Relaxed structures from a DFT study of Y in place of Hf at the 180° domain wall on (100) in polar orthorhombic (Pca21) HfO2

They can include metastable forms and reference structures, such as a clean host or a free molecule. Learned potentials proposed many of the starting structures, and made any amorphous part.

The defect with the wall at one place (Hf63O128Y, charge -1), relaxed in r2SCAN+rVV10:
192
Lattice="5.0433 5.0175 0 -5.0433 5.0175 0 -0.0796 -0.0986 41.7542" pbc="T T T"
Hf 0.085 4.921 0.165
Hf 0.086 9.939 0.164
O -2.797 5.77 0.621
O 2.244 5.77 0.621
O -1.254 3.393 1.268
O -1.254 8.411 1.269
O 1.266 3.588 1.371
O 1.266 8.607 1.372
O -0.481 0.776 1.954
O -0.48 5.793 1.956
Hf -2.415 4.877 2.435
Hf 2.628 4.877 2.434
Hf 0.058 2.556 2.773
Hf 0.058 7.573 2.773
O -3.091 6.615 3.248
O 1.953 6.615 3.248
O -1.178 3.932 3.857
O 3.865 3.932 3.857
O -3.706 3.916 3.981
O 1.338 3.916 3.981
O -0.598 1.576 4.534
O -0.598 6.594 4.534
Hf -2.446 2.55 5.037
Hf -2.447 7.568 5.037
Hf 0.078 4.877 5.385
Hf 0.078 9.894 5.384
O -3.119 5.852 5.882
O 1.925 5.852 5.882
O -1.184 3.504 6.445
O -1.184 8.522 6.445
O 1.337 3.507 6.589
O 1.337 8.525 6.589
O -0.596 0.835 7.146
O -0.596 5.852 7.146
Hf -2.444 4.878 7.652
Hf 2.599 4.878 7.652
Hf 0.079 2.55 7.997
Hf 0.08 7.567 7.997
O -3.114 6.597 8.493
O 1.93 6.597 8.493
O -1.182 3.921 9.05
O 3.861 3.921 9.05
O -3.705 3.925 9.188
O 1.338 3.925 9.188
O -0.582 1.584 9.771
O -0.583 6.601 9.772
Hf -2.442 2.554 10.266
Hf -2.442 7.571 10.265
Hf 0.088 4.878 10.608
Hf 0.087 9.895 10.608
O -3.083 5.826 11.079
O 1.96 5.826 11.08
O -1.188 3.53 11.659
O -1.188 8.547 11.659
O 1.331 3.485 11.769
O 1.332 8.503 11.768
O -0.491 0.792 12.431
O -0.491 5.81 12.432
Hf -2.447 4.89 12.871
Hf 2.597 4.888 12.871
Hf 0.113 2.569 13.2
Hf 0.114 7.586 13.2
O -2.816 6.734 13.576
O 2.23 6.734 13.576
O -1.285 3.79 14.318
O 3.758 3.789 14.318
O -3.807 4.129 14.321
O 1.236 4.129 14.322
O 0.242 1.712 15.061
O 0.244 6.729 15.061
Hf 2.366 2.565 15.475
Hf 2.368 7.583 15.474
Hf -0.123 4.888 15.805
Hf 4.92 4.887 15.805
O -2.078 5.802 16.2
O 2.965 5.802 16.202
O 1.14 3.477 16.877
O 1.14 8.496 16.872
O -1.383 3.527 16.98
O -1.383 8.544 16.977
O 0.516 0.809 17.554
O 0.515 5.824 17.554
Hf -2.659 4.869 18.067
Hf 2.384 4.869 18.068
Hf -0.132 2.547 18.411
Hf -0.132 7.564 18.409
O -1.992 6.601 18.86
O 3.053 6.599 18.861
O -3.915 3.923 19.446
O 1.13 3.925 19.459
O -1.392 3.912 19.596
O 3.65 3.915 19.589
O 0.543 1.573 20.14
O 0.541 6.582 20.135
Hf 2.388 2.549 20.678
Hf 2.384 7.567 20.678
Hf -0.134 4.877 21.03
Hf 4.908 4.882 21.023
O -1.978 5.848 21.488
O 3.065 5.854 21.498
O 1.116 8.518 22.028
O 1.127 3.493 22.067
O -1.403 3.506 22.213
O -1.396 8.516 22.187
O 0.556 5.858 22.746
O 0.535 0.832 22.761
Hf -2.666 4.856 23.289
Hf 2.399 4.869 23.296
Hf -0.159 7.545 23.628
Hf -0.129 2.562 23.659
O -1.973 6.539 24.123
O 3.102 6.55 24.168
O -3.892 3.846 24.611
O 1.108 4.003 24.682
O 3.591 3.847 24.763
O -1.402 3.907 24.848
O 0.599 1.685 25.348
O 0.484 6.613 25.412
Hf 2.377 2.552 25.903
Hf 2.346 7.573 25.922
Y 4.879 4.899 26.227
Hf -0.154 4.88 26.259
O -2.024 5.835 26.757
O 2.892 5.867 26.805
O 1.103 3.516 27.31
O 1.148 8.446 27.401
O -1.398 3.497 27.47
O -1.459 8.484 27.525
O 0.586 0.875 28.108
O 0.445 5.813 28.072
Hf -2.673 4.872 28.528
Hf 2.343 4.875 28.525
Hf -0.15 2.549 28.873
Hf -0.156 7.572 28.874
O -1.988 6.565 29.439
O 3.057 6.577 29.415
O -3.932 3.926 29.976
O 1.107 3.907 29.955
O -1.415 3.917 30.114
O 3.629 3.917 30.119
O 0.515 1.588 30.698
O 0.542 6.585 30.666
Hf -2.669 2.541 31.141
Hf 2.37 2.537 31.143
Hf -0.149 4.875 31.483
Hf 4.896 4.874 31.486
O -1.982 5.856 32.04
O 3.055 5.856 32.035
O 1.115 3.514 32.572
O 1.116 8.523 32.577
O -1.407 3.5 32.725
O -1.408 8.518 32.727
O 0.536 0.829 33.289
O 0.532 5.85 33.282
Hf -2.665 4.876 33.76
Hf 2.377 4.878 33.757
Hf -0.143 2.547 34.098
Hf -0.144 7.566 34.1
O -1.984 6.584 34.645
O 3.06 6.585 34.643
O -3.925 3.912 35.187
O 1.118 3.911 35.184
O -1.403 3.923 35.332
O 3.64 3.923 35.333
O 0.534 1.573 35.9
O 0.536 6.588 35.898
Hf -2.664 2.544 36.37
Hf 2.379 2.545 36.37
Hf -0.138 4.871 36.716
Hf 4.906 4.872 36.717
O -1.982 5.851 37.251
O 3.06 5.85 37.251
O 1.121 3.511 37.797
O 1.121 8.528 37.798
O -1.406 3.49 37.92
O -1.406 8.507 37.921
O 0.509 0.808 38.534
O 0.51 5.826 38.534
Hf -2.642 4.87 38.981
Hf 2.401 4.87 38.981
Hf -0.165 2.548 39.321
Hf -0.166 7.565 39.32
O -2.096 6.644 39.827
O 2.948 6.644 39.829
O -3.852 3.84 40.407
O 1.192 3.84 40.407
O -1.333 4.028 40.512
O 3.71 4.028 40.513
O 0.228 1.659 41.158
O 0.226 6.676 41.158
Hf -2.67 2.506 41.59
Hf 2.374 2.507 41.589

The defect with the wall at one place (Hf63O128Y, charge -1), relaxed in r2SCAN+rVV10:
192
Lattice="5.0433 5.0175 0 -5.0433 5.0175 0 -0.0796 -0.0986 41.7542" pbc="T T T"
Hf -4.951 4.925 0.16
Hf 0.092 4.925 0.16
O -2.805 5.772 0.594
O 2.239 5.772 0.594
O -1.246 3.403 1.24
O -1.246 8.42 1.239
O 1.273 3.591 1.346
O 1.273 8.608 1.346
O -0.483 0.786 1.924
O -0.483 5.803 1.924
Hf -2.415 4.883 2.429
Hf 2.629 4.883 2.429
Hf 0.061 2.561 2.768
Hf 0.061 7.578 2.768
O -3.091 6.621 3.218
O 1.952 6.622 3.218
O -1.176 3.94 3.832
O 3.868 3.94 3.83
O -3.703 3.92 3.955
O 1.34 3.919 3.955
O -0.6 1.58 4.501
O -0.601 6.597 4.5
Hf -2.446 2.558 5.033
Hf -2.445 7.576 5.032
Hf 0.08 4.885 5.379
Hf 0.08 9.903 5.379
O -3.121 5.86 5.854
O 1.922 5.86 5.853
O -1.182 3.508 6.421
O -1.182 8.526 6.416
O 1.339 3.519 6.569
O 1.339 8.536 6.567
O -0.604 0.847 7.107
O -0.604 5.864 7.106
Hf -2.443 4.883 7.65
Hf 2.6 4.884 7.649
Hf 0.078 2.554 7.993
Hf 0.078 7.57 7.99
O -3.126 6.596 8.47
O 1.92 6.598 8.469
O -1.181 3.93 9.029
O 3.863 3.928 9.016
O -3.703 3.925 9.175
O 1.339 3.922 9.182
O -0.608 1.575 9.717
O -0.606 6.585 9.712
Hf -2.445 2.557 10.263
Hf -2.441 7.575 10.263
Hf -4.961 4.893 10.606
Hf 0.08 4.888 10.613
O -3.126 5.868 11.092
O 1.916 5.862 11.081
O -1.179 3.506 11.647
O -1.169 8.531 11.607
O 1.35 3.517 11.8
O 1.342 8.527 11.774
O -0.595 0.846 12.342
O -0.615 5.871 12.328
Hf -2.454 4.879 12.882
Hf 2.611 4.867 12.875
Hf 0.074 2.572 13.243
Hf 0.103 7.554 13.213
O 1.913 6.546 13.713
O -3.162 6.557 13.756
O 3.837 3.855 14.194
O -1.162 4.012 14.265
O -3.646 3.856 14.351
O 1.347 3.917 14.434
O -0.657 1.692 14.931
O -0.543 6.621 14.996
Hf -2.433 2.561 15.489
Hf -2.401 7.583 15.508
Y -4.934 4.91 15.813
Hf 0.098 4.89 15.845
O 1.966 5.846 16.345
O -2.95 5.878 16.392
O -1.159 3.527 16.895
O -1.204 8.457 16.987
O 1.342 3.506 17.056
O 1.402 8.494 17.111
O -0.642 0.887 17.696
O -0.502 5.825 17.659
Hf -2.4 4.885 18.111
Hf 2.616 4.884 18.115
Hf 0.095 2.56 18.46
Hf 0.1 7.583 18.46
O -3.111 6.59 19.001
O 1.933 6.578 19.025
O -1.164 3.917 19.542
O 3.876 3.936 19.564
O -3.686 3.93 19.701
O 1.357 3.93 19.697
O -0.567 1.6 20.292
O -0.594 6.597 20.26
Hf -2.427 2.548 20.728
Hf -2.43 7.571 20.726
Hf -4.949 4.884 21.073
Hf 0.096 4.884 21.071
O -3.1 5.859 21.616
O 1.936 5.859 21.621
O -1.17 3.526 22.161
O -1.171 8.535 22.165
O 1.35 3.506 22.298
O 1.351 8.523 22.3
O -0.573 0.829 22.9
O -0.569 5.85 22.892
Hf -2.431 4.885 23.341
Hf 2.612 4.883 23.344
Hf 0.094 2.562 23.683
Hf 0.095 7.581 23.684
O -3.079 6.625 24.199
O 1.964 6.624 24.201
O -1.182 3.904 24.776
O 3.861 3.903 24.779
O -3.705 3.955 24.879
O 1.338 3.954 24.879
O -0.486 1.631 25.555
O -0.487 6.646 25.553
Hf -2.442 2.544 25.947
Hf -2.442 7.561 25.948
Hf -4.933 4.866 26.277
Hf 0.11 4.865 26.277
O -2.808 5.719 26.693
O 2.235 5.719 26.694
O 1.241 3.302 27.433
O -1.281 3.642 27.437
O 1.241 8.32 27.433
O -1.282 8.659 27.438
O 0.249 0.697 28.178
O 0.249 5.715 28.178
Hf -2.681 4.862 28.552
Hf 2.362 4.862 28.552
Hf -0.12 2.542 28.88
Hf -0.12 7.559 28.88
O -2.077 6.638 29.323
O 2.967 6.638 29.323
O -3.9 3.945 29.985
O 1.144 3.945 29.985
O -1.38 3.902 30.095
O 3.663 3.902 30.095
O 0.515 1.605 30.675
O 0.515 6.623 30.675
Hf -2.656 2.553 31.143
Hf 2.387 2.553 31.143
Hf -0.127 4.877 31.485
Hf 4.916 4.877 31.485
O -1.987 5.847 31.983
O 3.057 5.847 31.983
O 1.135 3.506 32.565
O 1.135 8.524 32.565
O -1.388 3.51 32.704
O -1.388 8.527 32.704
O 0.543 0.833 33.261
O 0.543 5.851 33.261
Hf -2.65 4.881 33.754
Hf 2.393 4.881 33.754
Hf -0.127 2.553 34.099
Hf -0.127 7.57 34.099
O -1.975 6.596 34.608
O 3.068 6.596 34.608
O -3.909 3.923 35.164
O 1.134 3.923 35.164
O -1.388 3.927 35.308
O 3.655 3.927 35.308
O 0.546 1.579 35.872
O 0.546 6.596 35.872
Hf -2.651 2.554 36.366
Hf 2.392 2.554 36.366
Hf -0.126 4.88 36.714
Hf 4.917 4.88 36.714
O -1.975 5.854 37.22
O 3.068 5.854 37.22
O 1.132 3.515 37.772
O 1.132 8.533 37.772
O -1.396 3.499 37.895
O -1.396 8.516 37.895
O 0.516 0.816 38.506
O 0.516 5.833 38.505
Hf -2.633 4.875 38.977
Hf 2.41 4.875 38.977
Hf -0.16 2.553 39.316
Hf -0.16 7.571 39.316
O -2.095 6.655 39.798
O 2.948 6.655 39.798
O -3.843 3.843 40.381
O 1.201 3.842 40.381
O -1.323 4.037 40.484
O 3.72 4.037 40.484
O 0.222 1.662 41.132
O 0.223 6.679 41.132
Hf -2.664 2.509 41.585
Hf 2.38 2.509 41.585

The defect with the wall at one place (Hf63O128Y, charge -1), relaxed in r2SCAN+rVV10:
192
Lattice="5.0433 5.0175 0 -5.0433 5.0175 0 -0.0796 -0.0986 41.7542" pbc="T T T"
Hf 0.086 4.921 0.163
Hf 0.086 9.938 0.164
O -2.805 5.768 0.608
O 2.24 5.768 0.608
O -1.253 3.396 1.255
O -1.253 8.413 1.255
O 1.266 3.588 1.359
O 1.266 8.605 1.359
O -0.484 0.778 1.941
O -0.485 5.796 1.94
Hf -2.418 4.878 2.433
Hf 2.626 4.878 2.433
Hf 0.057 2.556 2.772
Hf 0.057 7.573 2.772
O -3.093 6.617 3.233
O 1.95 6.616 3.233
O -1.18 3.934 3.845
O 3.864 3.934 3.845
O -3.707 3.916 3.967
O 1.336 3.916 3.968
O -0.601 1.577 4.519
O -0.601 6.594 4.519
Hf -2.449 2.552 5.035
Hf -2.449 7.57 5.035
Hf 0.077 4.878 5.383
Hf 0.077 9.896 5.382
O -3.12 5.852 5.867
O 1.923 5.852 5.867
O -1.186 3.504 6.433
O -1.186 8.521 6.433
O 1.335 3.509 6.576
O 1.335 8.527 6.576
O -0.598 0.837 7.131
O -0.598 5.854 7.131
Hf -2.446 4.878 7.65
Hf 2.597 4.878 7.65
Hf 0.078 2.55 7.995
Hf 0.078 7.568 7.995
O -3.114 6.6 8.477
O 1.928 6.599 8.477
O -1.184 3.923 9.037
O 3.86 3.923 9.037
O -3.707 3.925 9.175
O 1.336 3.924 9.176
O -0.584 1.584 9.756
O -0.585 6.601 9.755
Hf -2.443 2.555 10.264
Hf -2.444 7.573 10.264
Hf 0.087 4.88 10.607
Hf 0.086 9.897 10.606
O -3.084 5.825 11.064
O 1.961 5.824 11.064
O -1.19 3.529 11.646
O -1.19 8.547 11.645
O 1.329 3.487 11.759
O 1.33 8.503 11.754
O -0.491 0.795 12.418
O -0.492 5.812 12.414
Hf -2.449 4.89 12.867
Hf 2.595 4.888 12.87
Hf 0.114 2.57 13.199
Hf 0.113 7.588 13.198
O -2.816 6.737 13.56
O 2.228 6.734 13.562
O -1.285 3.791 14.307
O 3.757 3.791 14.303
O -3.81 4.13 14.301
O 1.234 4.129 14.316
O 0.239 6.719 15.042
O 0.246 1.712 15.052
Hf 2.364 2.562 15.472
Hf 2.366 7.584 15.469
Hf -0.126 4.886 15.809
Hf 4.918 4.889 15.804
O -2.081 5.797 16.184
O 2.967 5.807 16.196
O 1.127 8.493 16.838
O 1.138 3.471 16.878
O -1.386 8.533 16.949
O -1.392 3.523 16.974
O 0.521 5.828 17.544
O 0.5 0.802 17.56
Hf -2.67 4.851 18.061
Hf 2.393 4.864 18.066
Hf -0.129 2.564 18.43
Hf -0.154 7.55 18.398
O -1.989 6.551 18.865
O 3.081 6.565 18.91
O -3.886 3.85 19.395
O 3.595 3.848 19.53
O 1.115 4.005 19.466
O -1.397 3.909 19.613
O 0.59 1.691 20.124
O 0.476 6.619 20.186
Hf 2.376 2.553 20.67
Hf 2.347 7.575 20.69
Hf -0.148 4.88 21.03
Y 4.883 4.897 20.999
O -2.025 5.833 21.519
O 2.89 5.864 21.565
O 1.108 3.514 22.083
O -1.394 3.497 22.238
O 1.153 8.444 22.173
O -1.455 8.484 22.293
O 0.448 5.813 22.842
O 0.589 0.874 22.879
Hf -2.669 4.873 23.297
Hf 2.347 4.875 23.293
Hf -0.146 2.549 23.643
Hf -0.152 7.573 23.643
O -1.984 6.565 24.208
O 3.06 6.578 24.182
O -3.928 3.927 24.745
O 1.112 3.908 24.724
O -1.411 3.917 24.884
O 3.633 3.917 24.888
O 0.546 6.585 25.435
O 0.519 1.588 25.467
Hf -2.666 2.542 25.909
Hf 2.373 2.537 25.912
Hf -0.146 4.876 26.252
Hf 4.899 4.875 26.255
O -1.978 5.857 26.81
O 3.059 5.857 26.805
O 1.117 3.515 27.341
O 1.118 8.523 27.345
O -1.405 3.502 27.497
O -1.406 8.52 27.499
O 0.536 5.851 28.048
O 0.54 0.83 28.055
Hf -2.663 4.876 28.53
Hf 2.378 4.879 28.527
Hf -0.139 2.547 28.867
Hf -0.14 7.566 28.869
O -1.978 6.581 29.417
O 3.066 6.583 29.415
O -3.923 3.912 29.955
O 1.12 3.912 29.952
O -1.402 3.919 30.108
O 3.641 3.919 30.108
O 0.542 1.571 30.66
O 0.543 6.586 30.659
Hf -2.66 2.543 31.143
Hf 2.382 2.543 31.143
Hf -0.137 4.874 31.484
Hf 4.906 4.874 31.484
O -1.976 5.855 32.024
O 3.067 5.855 32.024
O 1.123 3.509 32.563
O 1.123 8.525 32.564
O -1.399 3.501 32.716
O -1.399 8.519 32.716
O 0.544 0.834 33.27
O 0.543 5.852 33.27
Hf -2.658 4.877 33.757
Hf 2.385 4.877 33.757
Hf -0.137 2.547 34.099
Hf -0.137 7.564 34.099
O -1.978 6.586 34.631
O 3.066 6.586 34.631
O -3.92 3.913 35.173
O 1.124 3.913 35.173
O -1.397 3.923 35.321
O 3.646 3.923 35.322
O 0.54 1.571 35.886
O 0.541 6.589 35.885
Hf -2.659 2.547 36.37
Hf 2.384 2.547 36.37
Hf -0.134 4.874 36.716
Hf 4.909 4.874 36.716
O -1.98 5.85 37.238
O 3.063 5.85 37.238
O 1.124 3.511 37.785
O 1.124 8.529 37.785
O -1.403 3.492 37.909
O -1.403 8.509 37.909
O 0.511 0.81 38.52
O 0.511 5.827 38.521
Hf -2.64 4.87 38.98
Hf 2.404 4.87 38.98
Hf -0.166 2.548 39.319
Hf -0.165 7.566 39.319
O -2.097 6.647 39.815
O 2.945 6.648 39.814
O -3.85 3.839 40.395
O 1.194 3.838 40.395
O -1.33 4.03 40.499
O 3.713 4.03 40.499
O 0.221 1.658 41.146
O 0.224 6.676 41.146
Hf -2.669 2.506 41.588
Hf 2.373 2.505 41.589

The defect with the wall at one place (Hf63O128Y, charge -1), relaxed in r2SCAN+rVV10:
192
Lattice="5.0433 5.0175 0 -5.0433 5.0175 0 -0.0796 -0.0986 41.7542" pbc="T T T"
Hf 0.086 4.919 0.163
Hf 0.085 9.936 0.164
O -2.808 5.766 0.609
O 2.239 5.765 0.608
O -1.254 3.392 1.255
O -1.254 8.409 1.255
O 1.265 3.585 1.36
O 1.265 8.602 1.359
O -0.486 0.775 1.941
O -0.487 5.793 1.939
Hf -2.419 4.874 2.433
Hf 2.625 4.874 2.433
Hf 0.055 2.553 2.772
Hf 0.055 7.57 2.772
O -3.096 6.612 3.234
O 1.948 6.612 3.233
O -1.181 3.93 3.845
O 3.862 3.929 3.845
O -3.709 3.911 3.968
O 1.334 3.911 3.969
O -0.604 1.572 4.517
O -0.604 6.589 4.517
Hf -2.451 2.547 5.035
Hf -2.451 7.565 5.035
Hf 0.074 4.874 5.382
Hf 0.074 9.891 5.382
O -3.125 5.849 5.868
O 1.918 5.849 5.868
O -1.188 3.498 6.433
O -1.188 8.516 6.433
O 1.333 3.506 6.58
O 1.333 8.523 6.579
O -0.606 0.833 7.125
O -0.606 5.851 7.125
Hf -2.449 4.872 7.651
Hf 2.595 4.873 7.651
Hf 0.072 2.543 7.995
Hf 0.072 7.561 7.994
O -3.126 6.588 8.482
O 1.917 6.588 8.482
O -1.187 3.917 9.037
O 3.856 3.917 9.037
O -3.71 3.915 9.184
O 1.334 3.914 9.186
O -0.603 1.566 9.737
O -0.604 6.584 9.737
Hf -2.45 2.545 10.265
Hf -2.449 7.562 10.265
Hf 0.078 4.875 10.61
Hf 0.077 9.891 10.608
O -3.119 5.841 11.087
O 1.928 5.841 11.088
O -1.184 3.501 11.645
O -1.185 8.519 11.645
O 1.335 3.501 11.788
O 1.334 8.515 11.784
O -0.588 0.825 12.363
O -0.585 5.841 12.362
Hf -2.445 4.867 12.878
Hf 2.6 4.867 12.88
Hf 0.087 2.542 13.221
Hf 0.083 7.561 13.222
O -3.081 6.618 13.669
O 1.955 6.614 13.676
O -1.189 3.895 14.255
O 3.853 3.892 14.254
O -3.717 3.941 14.36
O 1.331 3.934 14.374
O -0.485 1.615 15.025
O -0.501 6.616 15.024
Hf -2.448 2.537 15.477
Hf -2.454 7.546 15.485
Hf -4.933 4.855 15.819
Hf 0.123 4.852 15.818
O -2.844 5.706 16.175
O 2.244 5.707 16.174
O 1.237 3.294 16.938
O -1.289 3.638 16.917
O 1.227 8.303 16.896
O -1.284 8.632 16.903
O 0.215 0.689 17.682
O 0.254 5.714 17.661
Hf -2.677 4.836 18.08
Hf 2.381 4.86 18.09
Hf -0.12 2.552 18.438
Hf -0.14 7.545 18.412
O -2.083 6.593 18.815
O 2.979 6.622 18.856
O -3.874 3.875 19.427
O 3.608 3.838 19.525
O 1.135 4.025 19.498
O -1.382 3.904 19.606
O 0.548 1.727 20.16
O 0.448 6.647 20.212
Hf 2.37 2.562 20.672
Hf 2.348 7.586 20.696
Hf -0.146 4.884 21.032
Y 4.888 4.896 21.003
O -2.041 5.828 21.502
O 2.881 5.859 21.546
O 1.111 3.518 22.097
O -1.392 3.504 22.237
O 1.156 8.447 22.184
O -1.454 8.488 22.291
O 0.444 5.816 22.846
O 0.584 0.875 22.886
Hf -2.669 4.88 23.297
Hf 2.347 4.88 23.291
Hf -0.143 2.555 23.645
Hf -0.151 7.579 23.645
O -1.987 6.574 24.204
O 3.057 6.586 24.176
O -3.926 3.935 24.749
O 1.115 3.916 24.728
O -1.409 3.923 24.883
O 3.635 3.923 24.887
O 0.545 6.593 25.437
O 0.518 1.596 25.469
Hf -2.664 2.547 25.909
Hf 2.375 2.543 25.913
Hf -0.144 4.881 26.253
Hf 4.902 4.881 26.256
O -1.977 5.862 26.81
O 3.059 5.861 26.804
O 1.119 3.519 27.343
O 1.121 8.527 27.346
O -1.403 3.507 27.496
O -1.404 8.525 27.499
O 0.538 5.855 28.05
O 0.541 0.834 28.057
Hf -2.662 4.88 28.53
Hf 2.38 4.883 28.527
Hf -0.138 2.551 28.868
Hf -0.138 7.57 28.87
O -1.977 6.585 29.417
O 3.067 6.587 29.415
O -3.921 3.916 29.956
O 1.121 3.916 29.953
O -1.401 3.922 30.108
O 3.642 3.923 30.109
O 0.542 1.574 30.661
O 0.544 6.59 30.659
Hf -2.659 2.545 31.144
Hf 2.383 2.546 31.143
Hf -0.136 4.877 31.485
Hf 4.907 4.877 31.485
O -1.975 5.858 32.025
O 3.068 5.857 32.024
O 1.123 3.511 32.564
O 1.123 8.528 32.564
O -1.398 3.504 32.716
O -1.398 8.521 32.717
O 0.545 0.836 33.271
O 0.544 5.854 33.27
Hf -2.657 4.879 33.758
Hf 2.386 4.879 33.758
Hf -0.137 2.549 34.1
Hf -0.137 7.566 34.1
O -1.977 6.588 34.631
O 3.067 6.588 34.631
O -3.919 3.915 35.173
O 1.124 3.914 35.173
O -1.397 3.924 35.321
O 3.646 3.924 35.322
O 0.541 1.572 35.886
O 0.541 6.59 35.886
Hf -2.659 2.547 36.37
Hf 2.384 2.547 36.37
Hf -0.134 4.874 36.716
Hf 4.909 4.874 36.716
O -1.98 5.851 37.238
O 3.063 5.85 37.238
O 1.124 3.511 37.785
O 1.124 8.528 37.785
O -1.404 3.492 37.909
O -1.404 8.509 37.909
O 0.511 0.81 38.521
O 0.511 5.827 38.521
Hf -2.64 4.869 38.98
Hf 2.403 4.869 38.98
Hf -0.166 2.547 39.319
Hf -0.165 7.565 39.319
O -2.097 6.646 39.815
O 2.945 6.646 39.814
O -3.85 3.838 40.395
O 1.193 3.837 40.394
O -1.331 4.029 40.499
O 3.712 4.029 40.499
O 0.221 1.656 41.146
O 0.224 6.674 41.145
Hf -2.67 2.503 41.588
Hf 2.372 2.503 41.589

The defect with the wall at one place (Hf63O128Y, charge -1), relaxed in r2SCAN+rVV10:
192
Lattice="5.0433 5.0175 0 -5.0433 5.0175 0 -0.0796 -0.0986 41.7542" pbc="T T T"
Hf 0.085 4.92 0.163
Hf 0.084 9.938 0.163
O -2.809 5.767 0.609
O 2.236 5.766 0.608
O -1.256 3.393 1.255
O -1.256 8.41 1.255
O 1.263 3.586 1.36
O 1.263 8.603 1.36
O -0.488 0.775 1.94
O -0.489 5.793 1.939
Hf -2.421 4.875 2.433
Hf 2.623 4.875 2.433
Hf 0.053 2.553 2.771
Hf 0.053 7.571 2.771
O -3.098 6.612 3.233
O 1.945 6.612 3.233
O -1.184 3.93 3.845
O 3.859 3.93 3.845
O -3.711 3.911 3.969
O 1.332 3.911 3.969
O -0.607 1.572 4.516
O -0.607 6.589 4.516
Hf -2.454 2.547 5.035
Hf -2.454 7.565 5.035
Hf 0.071 4.874 5.381
Hf 0.071 9.892 5.381
O -3.129 5.849 5.868
O 1.914 5.849 5.868
O -1.192 3.498 6.432
O -1.191 8.516 6.432
O 1.33 3.506 6.58
O 1.33 8.524 6.58
O -0.612 0.833 7.123
O -0.612 5.851 7.123
Hf -2.453 4.873 7.651
Hf 2.591 4.873 7.651
Hf 0.068 2.543 7.993
Hf 0.068 7.561 7.993
O -3.133 6.586 8.482
O 1.91 6.586 8.483
O -1.192 3.917 9.037
O 3.852 3.917 9.037
O -3.714 3.913 9.188
O 1.33 3.912 9.188
O -0.613 1.564 9.731
O -0.614 6.582 9.731
Hf -2.454 2.544 10.266
Hf -2.454 7.561 10.265
Hf 0.069 4.874 10.607
Hf 0.069 9.892 10.608
O -3.131 5.845 11.091
O 1.913 5.845 11.091
O -1.19 3.499 11.645
O -1.191 8.517 11.643
O 1.329 3.502 11.796
O 1.33 8.519 11.794
O -0.608 0.834 12.346
O -0.609 5.85 12.343
Hf -2.453 4.87 12.879
Hf 2.59 4.868 12.879
Hf 0.075 2.541 13.225
Hf 0.073 7.557 13.222
O -3.121 6.594 13.692
O 1.922 6.59 13.697
O 3.855 3.912 14.249
O -1.188 3.912 14.255
O -3.713 3.916 14.39
O 1.331 3.917 14.401
O -0.59 1.57 14.977
O -0.588 6.586 14.969
Hf -2.449 2.544 15.488
Hf -2.449 7.564 15.493
Hf -4.956 4.87 15.833
Hf 0.083 4.872 15.845
O -3.082 5.812 16.271
O 1.957 5.816 16.294
O -1.198 3.519 16.867
O -1.189 8.535 16.851
O 1.323 3.471 16.988
O 1.325 8.478 16.96
O -0.504 5.815 17.638
O -0.462 0.76 17.663
Hf -2.468 4.875 18.088
Hf 2.605 4.863 18.096
Hf 0.083 2.569 18.446
Hf 0.124 7.577 18.433
O -2.919 6.679 18.814
O 2.32 6.712 18.816
O -1.284 3.872 19.543
O -3.777 4.043 19.486
O 1.238 4.162 19.538
O -1.341 8.69 19.48
O 0.19 1.892 20.34
O 0.272 6.724 20.297
Hf -2.66 2.586 20.709
Hf 2.3 2.56 20.702
Hf -0.119 4.897 21.035
Y 4.899 4.888 21.017
O -2.115 5.804 21.449
O 2.815 5.825 21.509
O 1.124 3.515 22.139
O -1.378 3.535 22.239
O 1.177 8.427 22.201
O -1.447 8.495 22.287
O 0.568 0.855 22.909
O 0.422 5.802 22.868
Hf -2.668 4.879 23.3
Hf 2.351 4.881 23.299
Hf -0.14 2.558 23.648
Hf -0.148 7.581 23.643
O -1.998 6.583 24.192
O 3.05 6.599 24.163
O 1.121 3.922 24.74
O -3.919 3.939 24.756
O -1.404 3.925 24.886
O 3.641 3.926 24.887
O 0.541 6.6 25.443
O 0.515 1.604 25.476
Hf 2.378 2.547 25.914
Hf -2.663 2.552 25.91
Hf -0.139 4.883 26.256
Hf 4.906 4.883 26.258
O -1.978 5.863 26.807
O 3.058 5.862 26.8
O 1.124 3.519 27.348
O 1.125 8.529 27.35
O -1.399 3.509 27.498
O -1.399 8.527 27.499
O 0.542 0.834 28.06
O 0.539 5.856 28.053
Hf -2.659 4.882 28.531
Hf 2.383 4.885 28.528
Hf -0.134 2.554 28.869
Hf -0.135 7.572 28.871
O -1.975 6.589 29.417
O 3.069 6.59 29.415
O -3.918 3.919 29.958
O 1.125 3.92 29.956
O -1.397 3.925 30.109
O 3.645 3.925 30.109
O 0.544 1.577 30.663
O 0.546 6.593 30.661
Hf -2.657 2.548 31.144
Hf 2.386 2.549 31.144
Hf -0.134 4.88 31.486
Hf 4.91 4.88 31.486
O -1.973 5.86 32.025
O 3.069 5.859 32.025
O 1.125 3.513 32.566
O 1.125 8.53 32.566
O -1.397 3.506 32.717
O -1.397 8.524 32.717
O 0.546 0.838 33.272
O 0.546 5.856 33.272
Hf -2.656 4.881 33.759
Hf 2.387 4.881 33.759
Hf -0.135 2.551 34.101
Hf -0.135 7.568 34.1
O -1.976 6.59 34.632
O 3.067 6.59 34.632
O -3.918 3.917 35.175
O 1.125 3.917 35.174
O -1.396 3.926 35.322
O 3.647 3.926 35.322
O 0.541 1.574 35.887
O 0.541 6.592 35.887
Hf -2.659 2.549 36.37
Hf 2.384 2.549 36.371
Hf -0.134 4.876 36.717
Hf 4.909 4.876 36.717
O -1.98 5.852 37.239
O 3.063 5.852 37.239
O 1.123 3.512 37.786
O 1.123 8.53 37.786
O -1.404 3.494 37.91
O -1.404 8.511 37.91
O 0.511 0.811 38.522
O 0.511 5.829 38.522
Hf -2.641 4.871 38.981
Hf 2.403 4.87 38.981
Hf -0.167 2.549 39.319
Hf -0.166 7.566 39.319
O -2.098 6.647 39.816
O 2.945 6.648 39.815
O -3.851 3.839 40.395
O 1.192 3.838 40.395
O -1.332 4.03 40.5
O 3.711 4.03 40.5
O 0.221 1.657 41.146
O 0.222 6.675 41.146
Hf -2.672 2.504 41.589
Hf 2.371 2.504 41.589
